Relaxed structures from a DFT study of these cases:
- a single Mo adatom on α-cristobalite SiO2(101) with 4.9 F per nm²
- a 2-atom Mo cluster on α-cristobalite SiO2(101) with 4.9 F per nm²
- a 3-atom Mo cluster on α-cristobalite SiO2(101) with 4.9 F per nm²
- a 4-atom Mo cluster on α-cristobalite SiO2(101) with 4.9 F per nm²
- a 5-atom Mo cluster on α-cristobalite SiO2(101) with 4.9 F per nm²
- a 6-atom Mo cluster on α-cristobalite SiO2(101) with 4.9 F per nm²

They can include metastable forms and reference structures, such as a clean host or a free molecule. Learned potentials proposed many of the starting structures, and made any amorphous part.

A slab (F8H8Mo4O56Si32), relaxed in rev-vdW-DF2 with the first 40 atoms held:
108
Lattice="12.8567 0 0 -2.0524 12.6918 0 0 0 26.7" pbc="T T F"
H 7.08 2.814 2
H 3.353 5.987 2
H -0.375 9.16 2
H 8.755 12.333 2
H 1.73 0.184 2.474
H 10.859 3.357 2.474
H 7.132 6.53 2.474
H 3.405 9.703 2.474
O 5.86 1.102 3.332
O 2.133 4.275 3.332
O 11.262 7.448 3.332
O 7.535 10.621 3.332
Si 6.589 2.542 3.355
Si 2.862 5.715 3.355
Si -0.866 8.888 3.355
Si 8.264 12.061 3.355
Si 2.254 0.294 3.843
O 9.267 0.518 3.774
Si 11.383 3.467 3.843
O 5.539 3.691 3.774
Si 7.656 6.64 3.843
O 1.812 6.864 3.774
Si 3.929 9.813 3.843
O 10.941 10.037 3.774
O 0 2.816 3.898
O 9.129 5.989 3.898
O 5.402 9.162 3.898
O 1.675 12.335 3.898
Si 5.232 0.017 4.345
O 2.383 1.84 4.29
Si 1.505 3.19 4.345
O 11.512 5.013 4.29
Si 10.634 6.363 4.345
O 7.785 8.186 4.29
Si 6.907 9.536 4.345
O 4.058 11.359 4.29
O 7.806 2.578 4.414
O 4.078 5.75 4.414
O 0.351 8.923 4.414
O 9.48 12.096 4.414
Si 9.102 1.713 4.864
O 10.415 2.673 4.892
Si 5.378 4.889 4.864
O 6.689 5.848 4.892
Si 1.65 8.061 4.865
O 2.961 9.019 4.893
Si 10.776 11.235 4.861
O -0.767 12.191 4.893
O 1.54 3.825 5.846
O 10.672 7.008 5.842
O 6.966 10.173 5.836
O 5.268 0.635 5.852
O 8.88 1.11 6.353
O 5.173 4.3 6.364
O 1.442 7.451 6.357
O 10.533 10.639 6.352
O 0.252 2.089 7.338
Si 0.983 3.54 7.342
O 9.368 5.284 7.325
Si 10.115 6.725 7.338
Si 6.4 9.97 7.342
Si 4.771 0.402 7.385
O 5.646 8.523 7.392
O 1.953 11.658 7.448
O 3.697 1.577 7.748
O 5.404 11.176 7.7
Si 9.511 1.267 7.84
O -0.098 4.683 7.751
O 9.049 7.872 7.767
O -0.169 10.112 7.795
Si -1.643 10.778 7.823
O 10.987 0.576 7.896
O 7.264 3.779 7.937
Si 5.798 4.475 7.858
O 3.549 6.957 7.919
Si 2.061 7.608 7.856
O 9.711 2.837 8.237
Si 12.497 0.968 8.331
Si 8.786 4.159 8.333
O 5.981 6.043 8.257
O 2.193 9.156 8.306
O -1.493 12.332 8.275
O 5.989 0.513 8.444
O 2.187 3.607 8.429
O 11.326 6.773 8.42
Si 5.054 7.368 8.35
O 7.645 9.995 8.399
Si 1.304 10.506 8.371
Si 3.513 2.763 8.835
Si -0.235 5.889 8.83
Si 8.92 9.101 8.817
O 8.547 0.547 8.927
O 4.798 3.747 8.905
O 1.094 6.807 8.884
O 10.267 9.993 8.886
Si 5.055 12.124 9.022
F 3.777 10.951 9.655
F 12.498 1.531 9.819
F 8.846 4.72 9.819
F 5.073 7.893 9.857
F 1.101 10.996 9.868
F 3.301 2.161 10.285
F -0.464 5.297 10.28
F 8.68 8.528 10.287
Mo 6.72 12.373 10.963
Mo 5.131 10.999 11.403
Mo 7.373 10.376 12.571
Mo 6.342 11.873 13.551

A slab (F8H8Mo5O56Si32), relaxed in r2SCAN+rVV10 with the first 40 atoms held:
109
Lattice="12.8567 0 0 -2.0524 12.6918 0 0 0 26.7" pbc="T T F"
H 7.08 2.814 2
H 3.353 5.987 2
H -0.375 9.16 2
H 8.755 12.333 2
H 1.73 0.184 2.474
H 10.859 3.357 2.474
H 7.132 6.53 2.474
H 3.405 9.703 2.474
O 5.86 1.102 3.332
O 2.133 4.275 3.332
O 11.262 7.448 3.332
O 7.535 10.621 3.332
Si 6.589 2.542 3.355
Si 2.862 5.715 3.355
Si -0.866 8.888 3.355
Si 8.264 12.061 3.355
Si 2.254 0.294 3.843
O 9.267 0.518 3.774
Si 11.383 3.467 3.843
O 5.539 3.691 3.774
Si 7.656 6.64 3.843
O 1.812 6.864 3.774
Si 3.929 9.813 3.843
O 10.941 10.037 3.774
O 0 2.816 3.898
O 9.129 5.989 3.898
O 5.402 9.162 3.898
O 1.675 12.335 3.898
Si 5.232 0.017 4.345
O 2.383 1.84 4.29
Si 1.505 3.19 4.345
O 11.512 5.013 4.29
Si 10.634 6.363 4.345
O 7.785 8.186 4.29
Si 6.907 9.536 4.345
O 4.058 11.359 4.29
O 7.806 2.578 4.414
O 4.078 5.75 4.414
O 0.351 8.923 4.414
O 9.48 12.096 4.414
Si 9.104 1.719 4.846
Si 5.374 4.892 4.844
Si 1.647 8.063 4.844
Si 10.779 11.238 4.845
O 10.409 2.672 4.868
O 6.679 5.846 4.868
O 2.953 9.019 4.866
O -0.774 12.194 4.866
O 5.258 0.668 5.83
O 1.544 3.828 5.818
O 10.679 6.979 5.839
O 6.945 10.162 5.835
O 8.905 1.122 6.332
O 5.157 4.303 6.333
O 1.442 7.468 6.327
O 10.592 10.644 6.333
Si 4.751 0.367 7.331
Si 1.035 3.64 7.334
O 5.687 8.43 7.331
Si 6.418 9.871 7.331
O 1.955 11.631 7.309
O 0.3 2.202 7.444
O 9.466 5.307 7.43
Si 10.212 6.741 7.37
O 0.074 4.848 7.715
O 9.145 7.902 7.748
O 11.034 0.65 7.834
Si 9.543 1.27 7.812
O 3.696 1.488 7.827
O 7.326 3.817 7.752
Si 5.849 4.444 7.789
Si 2.074 7.635 7.798
Si -1.635 10.823 7.812
O 5.353 11.006 7.756
O 3.544 6.956 7.857
O -0.166 10.155 7.882
O 5.945 5.987 8.25
O 2.26 9.195 8.193
O -1.472 12.387 8.19
Si 12.525 1.016 8.318
O 9.65 2.806 8.272
O 2.343 3.681 8.291
Si 8.797 4.165 8.333
Si 5.048 7.318 8.3
Si 1.346 10.512 8.291
O 5.988 0.409 8.366
O 11.435 6.847 8.405
O 7.636 9.927 8.386
O 8.6 0.446 8.828
Si 3.572 2.784 8.765
O 4.935 3.62 8.843
Si 8.96 9.104 8.801
O 10.236 10.087 8.85
Si 5.222 12.231 8.795
O 1.111 6.93 8.882
Si -0.296 5.806 9.008
F 11.278 4.602 9.615
F 12.504 1.451 9.834
F 8.602 4.65 9.819
F 5.037 7.87 9.776
F 1.395 11.07 9.764
F 8.755 8.533 10.249
F 4.989 11.678 10.244
F 3.231 2.329 10.265
Mo 1.379 6.358 10.981
Mo -0.35 4.776 11.385
Mo 1.659 3.827 11.673
Mo 0.26 6.95 12.817
Mo 1.474 5.178 13.515

A slab (F8H8Mo5O56Si32), relaxed in r2SCAN+rVV10 with the first 40 atoms held:
109
Lattice="12.8567 0 0 -2.0524 12.6918 0 0 0 26.7" pbc="T T F"
H 7.08 2.814 2
H 3.353 5.987 2
H -0.375 9.16 2
H 8.755 12.333 2
H 1.73 0.184 2.474
H 10.859 3.357 2.474
H 7.132 6.53 2.474
H 3.405 9.703 2.474
O 5.86 1.102 3.332
O 2.133 4.275 3.332
O 11.262 7.448 3.332
O 7.535 10.621 3.332
Si 6.589 2.542 3.355
Si 2.862 5.715 3.355
Si -0.866 8.888 3.355
Si 8.264 12.061 3.355
Si 2.254 0.294 3.843
O 9.267 0.518 3.774
Si 11.383 3.467 3.843
O 5.539 3.691 3.774
Si 7.656 6.64 3.843
O 1.812 6.864 3.774
Si 3.929 9.813 3.843
O 10.941 10.037 3.774
O 0 2.816 3.898
O 9.129 5.989 3.898
O 5.402 9.162 3.898
O 1.675 12.335 3.898
Si 5.232 0.017 4.345
O 2.383 1.84 4.29
Si 1.505 3.19 4.345
O 11.512 5.013 4.29
Si 10.634 6.363 4.345
O 7.785 8.186 4.29
Si 6.907 9.536 4.345
O 4.058 11.359 4.29
O 7.806 2.578 4.414
O 4.078 5.75 4.414
O 0.351 8.923 4.414
O 9.48 12.096 4.414
Si 9.104 1.72 4.846
Si 5.374 4.895 4.837
Si 10.779 11.237 4.848
O 10.409 2.672 4.869
O 6.68 5.846 4.868
Si 1.645 8.059 4.852
O 2.951 9.019 4.866
O -0.773 12.193 4.867
O 5.241 0.646 5.844
O 1.544 3.854 5.807
O 10.68 6.981 5.836
O 6.958 10.172 5.832
O 8.906 1.125 6.335
O 5.157 4.295 6.319
O 1.44 7.455 6.332
O 10.59 10.655 6.343
O 0.41 2.058 7.314
Si 1.042 3.55 7.305
O 5.764 8.386 7.302
Si 6.463 9.839 7.329
Si 4.79 0.304 7.355
O 9.528 5.269 7.434
Si 10.272 6.706 7.378
O 2.048 11.54 7.353
O 7.365 3.796 7.676
O 11.064 0.637 7.791
Si 9.569 1.249 7.806
Si 5.889 4.421 7.753
O -0.038 4.619 7.768
O 3.601 6.934 7.768
Si 2.093 7.532 7.808
O 9.188 7.834 7.804
O -0.14 10.135 7.838
Si -1.615 10.785 7.819
O 5.383 10.945 7.794
O 3.718 1.391 7.906
O 5.985 5.952 8.247
Si 12.559 0.984 8.272
O 9.666 2.775 8.305
O 2.36 3.608 8.254
Si 8.816 4.141 8.318
O 11.547 6.811 8.35
Si 5.087 7.287 8.261
O 2.224 9.083 8.279
Si 1.367 10.436 8.31
O -1.472 12.331 8.273
O 6.053 0.385 8.356
O 7.694 9.898 8.368
Si 3.612 2.755 8.74
O 8.659 0.391 8.825
O 4.981 3.576 8.798
Si 8.995 9.059 8.822
Si 5.27 12.193 8.806
O 1.217 6.687 8.856
O 10.289 10.015 8.862
Si -0.303 5.673 9.018
F 12.52 1.569 9.741
F 11.119 4.75 9.685
F 5.051 7.858 9.73
F 8.525 4.616 9.792
F 1.367 11.007 9.781
F 3.317 2.419 10.298
F 8.758 8.528 10.28
F 5.026 11.674 10.267
Mo 1.287 5.803 10.941
Mo -0.572 4.554 11.57
Mo 2.155 3.853 11.723
Mo 0.668 3.146 13.291
Mo 0.405 5.404 13.41

A slab (F8H8Mo5O56Si32), relaxed in r2SCAN+rVV10 with the first 40 atoms held:
109
Lattice="12.8567 0 0 -2.0524 12.6918 0 0 0 26.7" pbc="T T F"
H 7.08 2.814 2
H 3.353 5.987 2
H -0.375 9.16 2
H 8.755 12.333 2
H 1.73 0.184 2.474
H 10.859 3.357 2.474
H 7.132 6.53 2.474
H 3.405 9.703 2.474
O 5.86 1.102 3.332
O 2.133 4.275 3.332
O 11.262 7.448 3.332
O 7.535 10.621 3.332
Si 6.589 2.542 3.355
Si 2.862 5.715 3.355
Si -0.866 8.888 3.355
Si 8.264 12.061 3.355
Si 2.254 0.294 3.843
O 9.267 0.518 3.774
Si 11.383 3.467 3.843
O 5.539 3.691 3.774
Si 7.656 6.64 3.843
O 1.812 6.864 3.774
Si 3.929 9.813 3.843
O 10.941 10.037 3.774
O 0 2.816 3.898
O 9.129 5.989 3.898
O 5.402 9.162 3.898
O 1.675 12.335 3.898
Si 5.232 0.017 4.345
O 2.383 1.84 4.29
Si 1.505 3.19 4.345
O 11.512 5.013 4.29
Si 10.634 6.363 4.345
O 7.785 8.186 4.29
Si 6.907 9.536 4.345
O 4.058 11.359 4.29
O 7.806 2.578 4.414
O 4.078 5.75 4.414
O 0.351 8.923 4.414
O 9.48 12.096 4.414
Si 9.1 1.715 4.849
Si 5.377 4.891 4.846
Si 1.651 8.065 4.847
Si 10.776 11.24 4.839
O 10.406 2.673 4.865
O 6.68 5.848 4.866
O 2.954 9.019 4.867
O -0.775 12.192 4.867
O 5.274 0.638 5.833
O 1.55 3.818 5.834
O 10.65 7 5.838
O 6.941 10.197 5.809
O 8.894 1.116 6.332
O 5.189 4.304 6.337
O 1.465 7.469 6.336
O 10.558 10.645 6.324
O 0.345 2.052 7.326
Si 1.049 3.503 7.333
O 9.476 5.22 7.329
Si 10.18 6.668 7.344
O 5.766 8.455 7.345
Si 6.44 9.927 7.314
Si 4.845 0.378 7.371
O 2.05 11.633 7.432
O -0.103 10.149 7.697
O 11.041 0.596 7.786
Si 9.547 1.224 7.803
O 3.767 1.516 7.783
O 7.31 3.791 7.844
Si 5.838 4.449 7.812
O -0.025 4.62 7.782
O 3.603 6.99 7.836
Si 2.109 7.605 7.814
Si -1.582 10.77 7.766
O 5.406 11.044 7.769
O 9.11 7.76 7.878
O 5.992 6.002 8.234
Si 12.528 0.946 8.28
O 9.698 2.776 8.252
Si 8.817 4.115 8.298
Si 5.105 7.34 8.289
O 2.208 9.137 8.292
O 7.755 9.965 8.264
Si 1.352 10.498 8.32
O -1.487 12.303 8.255
O 6.108 0.486 8.354
O 2.278 3.571 8.374
O 11.433 6.735 8.357
Si 3.584 2.733 8.815
Si -0.148 5.86 8.803
O 1.181 6.761 8.828
Si 9.002 9.1 8.751
O 10.371 9.92 8.807
O 8.64 0.431 8.869
O 4.875 3.693 8.856
Si 5.094 12.077 9.021
F 3.708 11.065 9.654
F 12.488 1.509 9.751
F 8.829 4.684 9.768
F 5.114 7.879 9.776
F 1.096 10.976 9.799
F 3.358 2.188 10.269
F -0.387 5.328 10.259
F 8.666 8.726 10.283
Mo 6.654 12.413 10.95
Mo 7.17 10.28 11.441
Mo 4.697 11.162 11.593
Mo 7.144 0.002 13.122
Mo 6.726 11.156 13.498

A slab (F8H8Mo5O56Si32), relaxed in r2SCAN+rVV10 with the first 40 atoms held:
109
Lattice="12.8567 0 0 -2.0524 12.6918 0 0 0 26.7" pbc="T T F"
H 7.08 2.814 2
H 3.353 5.987 2
H -0.375 9.16 2
H 8.755 12.333 2
H 1.73 0.184 2.474
H 10.859 3.357 2.474
H 7.132 6.53 2.474
H 3.405 9.703 2.474
O 5.86 1.102 3.332
O 2.133 4.275 3.332
O 11.262 7.448 3.332
O 7.535 10.621 3.332
Si 6.589 2.542 3.355
Si 2.862 5.715 3.355
Si -0.866 8.888 3.355
Si 8.264 12.061 3.355
Si 2.254 0.294 3.843
O 9.267 0.518 3.774
Si 11.383 3.467 3.843
O 5.539 3.691 3.774
Si 7.656 6.64 3.843
O 1.812 6.864 3.774
Si 3.929 9.813 3.843
O 10.941 10.037 3.774
O 0 2.816 3.898
O 9.129 5.989 3.898
O 5.402 9.162 3.898
O 1.675 12.335 3.898
Si 5.232 0.017 4.345
O 2.383 1.84 4.29
Si 1.505 3.19 4.345
O 11.512 5.013 4.29
Si 10.634 6.363 4.345
O 7.785 8.186 4.29
Si 6.907 9.536 4.345
O 4.058 11.359 4.29
O 7.806 2.578 4.414
O 4.078 5.75 4.414
O 0.351 8.923 4.414
O 9.48 12.096 4.414
Si 5.376 4.893 4.844
Si 1.643 8.061 4.847
Si 10.779 11.237 4.842
Si 9.108 1.72 4.851
O 10.409 2.675 4.865
O 6.678 5.849 4.867
O 2.952 9.017 4.867
O -0.774 12.193 4.866
O 5.226 0.656 5.84
O 1.534 3.858 5.797
O 10.693 7.013 5.82
O 6.944 10.145 5.844
O 8.939 1.135 6.347
O 5.187 4.3 6.336
O 1.418 7.469 6.331
O 10.586 10.635 6.325
Si 0.999 3.649 7.299
Si 10.235 6.749 7.347
Si 4.756 0.367 7.358
O 0.303 2.189 7.382
O 9.481 5.315 7.36
O 5.67 8.467 7.4
Si 6.433 9.889 7.352
O 2.005 11.606 7.379
O -0.004 4.828 7.673
O 9.16 7.899 7.747
Si 9.578 1.306 7.829
O 7.335 3.835 7.82
Si 5.853 4.455 7.802
O 3.541 6.937 7.804
Si 2.057 7.586 7.803
O -0.151 10.144 7.848
Si -1.617 10.817 7.792
O 5.403 11.057 7.767
O 11.057 0.661 7.89
O 3.691 1.469 7.888
O 9.707 2.857 8.244
O 2.328 3.69 8.226
O 2.23 9.136 8.247
O -1.445 12.38 8.157
Si 12.57 1.018 8.306
Si 8.831 4.2 8.311
O 5.946 6.003 8.251
Si 5.021 7.314 8.307
Si 1.349 10.478 8.319
O 6.017 0.451 8.359
O 11.454 6.835 8.38
O 7.663 9.928 8.396
Si 3.545 2.814 8.756
O 4.917 3.635 8.837
Si 8.989 9.103 8.796
O 10.268 10.081 8.846
Si 5.252 12.283 8.804
O 8.616 0.514 8.851
O 1.151 6.82 8.898
Si -0.238 5.817 9.012
F -0.198 1.471 9.813
F 8.77 4.761 9.778
F 4.927 7.807 9.805
F 1.346 11.009 9.802
F 5.006 11.719 10.247
F 3.155 2.455 10.278
F 8.812 8.529 10.251
Mo -0.605 4.581 11.109
Mo 1.751 6.276 11.119
F 10.87 3.281 11.205
Mo 1.712 4.092 11.457
Mo -0.77 6.811 11.851
Mo 0.764 5.922 13.182

A slab (F8H8Mo5O56Si32, net moment 6 μB), relaxed in r2SCAN+rVV10 with the first 40 atoms held:
109
Lattice="12.8567 0 0 -2.0524 12.6918 0 0 0 26.7" pbc="T T F"
H 7.08 2.814 2
H 3.353 5.987 2
H -0.375 9.16 2
H 8.755 12.333 2
H 1.73 0.184 2.474
H 10.859 3.357 2.474
H 7.132 6.53 2.474
H 3.405 9.703 2.474
O 5.86 1.102 3.332
O 2.133 4.275 3.332
O 11.262 7.448 3.332
O 7.535 10.621 3.332
Si 6.589 2.542 3.355
Si 2.862 5.715 3.355
Si -0.866 8.888 3.355
Si 8.264 12.061 3.355
Si 2.254 0.294 3.843
O 9.267 0.518 3.774
Si 11.383 3.467 3.843
O 5.539 3.691 3.774
Si 7.656 6.64 3.843
O 1.812 6.864 3.774
Si 3.929 9.813 3.843
O 10.941 10.037 3.774
O 0 2.816 3.898
O 9.129 5.989 3.898
O 5.402 9.162 3.898
O 1.675 12.335 3.898
Si 5.232 0.017 4.345
O 2.383 1.84 4.29
Si 1.505 3.19 4.345
O 11.512 5.013 4.29
Si 10.634 6.363 4.345
O 7.785 8.186 4.29
Si 6.907 9.536 4.345
O 4.058 11.359 4.29
O 7.806 2.578 4.414
O 4.078 5.75 4.414
O 0.351 8.923 4.414
O 9.48 12.096 4.414
Si 9.103 1.718 4.846
Si 5.378 4.893 4.845
Si 1.65 8.066 4.845
Si 10.778 11.238 4.846
O 10.408 2.673 4.867
O 6.681 5.847 4.864
O 2.953 9.021 4.865
O -0.775 12.192 4.866
O 5.256 0.643 5.836
O 1.519 3.816 5.837
O 10.665 6.98 5.84
O 6.942 10.173 5.83
O 8.898 1.123 6.331
O 5.182 4.297 6.327
O 1.456 7.472 6.33
O 10.575 10.64 6.329
Si 4.689 0.343 7.316
O 0.201 2.085 7.287
Si 0.951 3.516 7.317
O 9.356 5.26 7.309
Si 10.095 6.697 7.323
O 5.636 8.43 7.258
Si 6.371 9.87 7.309
O 1.894 11.6 7.287
O 3.628 1.483 7.739
O 9.052 7.856 7.73
O 5.319 11.02 7.727
Si 9.493 1.261 7.828
Si 5.779 4.447 7.825
O -0.092 4.668 7.754
Si 2.059 7.62 7.824
Si -1.685 10.785 7.826
O 10.96 0.593 7.907
O 7.247 3.782 7.907
O 3.528 6.965 7.901
O -0.216 10.122 7.906
O 5.924 6.001 8.233
O -1.541 12.338 8.244
Si 12.471 0.979 8.303
O 9.644 2.813 8.253
Si 8.757 4.151 8.314
Si 5.042 7.341 8.292
O 2.193 9.172 8.25
Si 1.296 10.503 8.304
O 5.892 0.37 8.39
O 2.158 3.53 8.387
O 11.295 6.721 8.404
O 7.572 9.898 8.386
O 8.5 0.484 8.827
Si 3.482 2.711 8.775
O 4.782 3.639 8.79
Si -0.239 5.894 8.791
O 1.05 6.845 8.806
Si 8.883 9.059 8.796
O 10.179 10.01 8.827
Si 5.153 12.222 8.794
F 5.129 7.998 9.721
F 12.529 1.572 9.758
F 8.825 4.736 9.778
F 1.348 11.097 9.759
F 3.306 2.114 10.233
F 8.688 8.469 10.233
F 4.953 11.629 10.23
F -0.398 5.343 10.262
Mo 6.49 4.27 11.935
Mo 1.959 5.747 12.009
Mo 3.346 3.971 12.184
Mo 3.116 7.691 12.19
Mo 4.915 5.663 12.408

A slab (F8H8Mo5O56Si32), relaxed in PBEsol with the first 40 atoms held:
109
Lattice="12.8567 0 0 -2.0524 12.6918 0 0 0 26.7" pbc="T T F"
H 7.08 2.814 2
H 3.353 5.987 2
H -0.375 9.16 2
H 8.755 12.333 2
H 1.73 0.184 2.474
H 10.859 3.357 2.474
H 7.132 6.53 2.474
H 3.405 9.703 2.474
O 5.86 1.102 3.332
O 2.133 4.275 3.332
O 11.262 7.448 3.332
O 7.535 10.621 3.332
Si 6.589 2.542 3.355
Si 2.862 5.715 3.355
Si -0.866 8.888 3.355
Si 8.264 12.061 3.355
Si 2.254 0.294 3.843
O 9.267 0.518 3.774
Si 11.383 3.467 3.843
O 5.539 3.691 3.774
Si 7.656 6.64 3.843
O 1.812 6.864 3.774
Si 3.929 9.813 3.843
O 10.941 10.037 3.774
O 0 2.816 3.898
O 9.129 5.989 3.898
O 5.402 9.162 3.898
O 1.675 12.335 3.898
Si 5.232 0.017 4.345
O 2.383 1.84 4.29
Si 1.505 3.19 4.345
O 11.512 5.013 4.29
Si 10.634 6.363 4.345
O 7.785 8.186 4.29
Si 6.907 9.536 4.345
O 4.058 11.359 4.29
O 7.806 2.578 4.414
O 4.078 5.75 4.414
O 0.351 8.923 4.414
O 9.48 12.096 4.414
Si 1.654 8.069 4.846
Si 9.104 1.718 4.857
O 10.413 2.676 4.883
Si 5.376 4.886 4.863
O 6.685 5.847 4.881
O 2.962 9.021 4.885
Si 10.781 11.237 4.861
O -0.768 12.193 4.883
O 5.258 0.644 5.842
O 1.56 3.804 5.844
O 6.942 10.157 5.846
O 10.679 6.971 5.86
O 1.441 7.488 6.344
O 8.888 1.131 6.35
O 5.155 4.299 6.354
O 10.584 10.641 6.356
Si 4.744 0.471 7.374
Si 1.055 3.567 7.361
O 9.38 5.263 7.365
Si 10.12 6.698 7.356
O 5.711 8.452 7.418
Si 6.429 9.901 7.359
O 0.313 2.135 7.45
O 1.939 11.721 7.453
O -0.036 4.738 7.695
O 11.042 0.634 7.807
Si 9.559 1.272 7.825
O 3.773 1.678 7.779
Si 2.099 7.679 7.812
O 9.072 7.856 7.774
Si -1.645 10.794 7.85
O 5.364 11.044 7.774
O 7.257 3.755 7.874
Si 5.77 4.421 7.852
O 3.561 6.991 7.862
O -0.157 10.152 7.894
O 2.257 9.226 8.249
O 9.684 2.823 8.284
Si 8.751 4.137 8.339
O 5.976 5.989 8.263
O -1.534 12.33 8.32
O 6.017 0.483 8.389
Si 12.515 0.999 8.392
O 2.261 3.748 8.437
Si 5.065 7.31 8.354
O 7.67 9.981 8.399
Si 1.334 10.554 8.376
O 11.324 6.737 8.463
Si -0.173 5.932 8.762
O 1.114 6.902 8.849
Si 8.938 9.077 8.832
Si 5.226 12.274 8.82
O 8.625 0.472 8.878
O 4.846 3.681 8.941
O 10.279 9.967 8.883
Si 3.416 2.626 9.108
F 2.102 1.413 9.616
F 8.741 4.685 9.826
F 12.307 1.509 9.875
F 5.049 7.85 9.863
F 1.332 10.998 9.894
F -0.187 5.285 10.238
F 8.686 8.504 10.28
F 4.986 11.704 10.274
Mo 2.199 4.612 10.698
Mo 4.809 3.665 11.319
Mo 2.775 2.586 11.465
Mo 3.793 6.008 11.618
Mo 3.695 4.424 13.17

A slab (F8H8Mo5O56Si32), relaxed in rev-vdW-DF2 with the first 40 atoms held:
109
Lattice="12.8567 0 0 -2.0524 12.6918 0 0 0 26.7" pbc="T T F"
H 7.08 2.814 2
H 3.353 5.987 2
H -0.375 9.16 2
H 8.755 12.333 2
H 1.73 0.184 2.474
H 10.859 3.357 2.474
H 7.132 6.53 2.474
H 3.405 9.703 2.474
O 5.86 1.102 3.332
O 2.133 4.275 3.332
O 11.262 7.448 3.332
O 7.535 10.621 3.332
Si 6.589 2.542 3.355
Si 2.862 5.715 3.355
Si -0.866 8.888 3.355
Si 8.264 12.061 3.355
Si 2.254 0.294 3.843
O 9.267 0.518 3.774
Si 11.383 3.467 3.843
O 5.539 3.691 3.774
Si 7.656 6.64 3.843
O 1.812 6.864 3.774
Si 3.929 9.813 3.843
O 10.941 10.037 3.774
O 0 2.816 3.898
O 9.129 5.989 3.898
O 5.402 9.162 3.898
O 1.675 12.335 3.898
Si 5.232 0.017 4.345
O 2.383 1.84 4.29
Si 1.505 3.19 4.345
O 11.512 5.013 4.29
Si 10.634 6.363 4.345
O 7.785 8.186 4.29
Si 6.907 9.536 4.345
O 4.058 11.359 4.29
O 7.806 2.578 4.414
O 4.078 5.75 4.414
O 0.351 8.923 4.414
O 9.48 12.096 4.414
Si 9.104 1.714 4.865
O 10.415 2.674 4.892
Si 5.377 4.886 4.868
O 6.687 5.848 4.891
Si 1.651 8.064 4.855
O 2.963 9.02 4.893
Si 10.78 11.233 4.866
O -0.767 12.194 4.892
O 5.273 0.659 5.84
O 1.526 3.821 5.849
O 10.672 6.989 5.853
O 6.928 10.158 5.851
O 1.426 7.461 6.342
O 8.892 1.107 6.355
O 5.17 4.285 6.361
O 10.575 10.626 6.359
Si 4.697 0.374 7.331
O 0.225 2.074 7.326
Si 0.976 3.515 7.345
O 9.351 5.253 7.315
Si 10.087 6.7 7.341
O 1.918 11.611 7.307
O 5.677 8.43 7.401
Si 6.389 9.889 7.358
O 3.62 1.518 7.729
O -0.096 4.668 7.775
O 3.547 6.918 7.839
Si 2.085 7.62 7.82
O 9.036 7.862 7.757
O 5.318 11.04 7.763
O 10.983 0.552 7.915
Si 9.517 1.249 7.853
O 7.265 3.728 7.921
Si 5.789 4.408 7.865
O -0.173 10.087 7.909
Si -1.649 10.765 7.855
Si 12.492 0.959 8.346
O 9.7 2.809 8.271
Si 8.774 4.135 8.338
O 5.964 5.97 8.295
O 2.269 9.174 8.25
Si 1.338 10.497 8.329
O -1.493 12.323 8.288
O 5.904 0.423 8.418
O 2.177 3.567 8.432
Si 5.036 7.288 8.352
O 7.62 9.971 8.415
O 11.283 6.723 8.452
Si 3.482 2.7 8.848
Si -0.221 5.915 8.796
O 1.07 6.874 8.838
Si 8.899 9.071 8.839
Si 5.153 12.248 8.84
O 8.521 0.498 8.886
O 4.818 3.61 8.879
O 10.235 9.981 8.886
F 12.513 1.548 9.817
F 8.824 4.721 9.812
F 4.99 7.889 9.845
F 1.377 11.076 9.803
F 3.308 2.028 10.268
F -0.298 5.381 10.315
F 8.661 8.475 10.282
F 4.934 11.652 10.287
Mo 1.783 5.449 11.711
Mo 3.811 6.589 11.746
Mo 4.372 4.54 12.413
Mo 2.01 3.898 13.371
Mo 3.241 5.601 14.123
